Relaxed crystal structures

LiFeO2 (P-421m), relaxed in r2SCAN+U:
{"group": "P-42_1m", "cell": {"a": 4.919, "c": 2.965}, "sites": [["Li", "2a", 0, 0, 0], ["Fe", "2c", 0, 0.5, 0.2986], ["O", "4e", 0.2022, 0.7022, 0.7652]]}

Li2MnFeO4 (P-421m), relaxed in r2SCAN+U:
{"group": "P-42_1m", "cell": {"a": 5.008, "c": 5.819}, "sites": [["Li", "2a", 0, 0, 0], ["Li", "2b", 0, 0, 0.5], ["Mn", "2c", 0, 0.5, 0.1421], ["Fe", "2c", 0, 0.5, 0.6474], ["O", "4e", 0.1874, 0.6874, 0.8934], ["O", "4e", 0.1938, 0.6938, 0.3812]]}

FeCrSiO5 (C2/c), relaxed in PBE+U:
{"group": "C2/c", "cell": {"a": 7.638, "b": 7.65, "c": 7.308, "beta": 121.48}, "sites": [["Fe", "4a", 0, 0, 0], ["Cr", "4c", 0.25, 0.25, 0], ["Si", "4e", 0, 0.3768, 0.25], ["O", "4e", 0, 0.8683, 0.25], ["O", "8f", 0.0635, 0.2481, 0.1148], ["O", "8f", 0.3022, 0.0035, 0.1028]]}
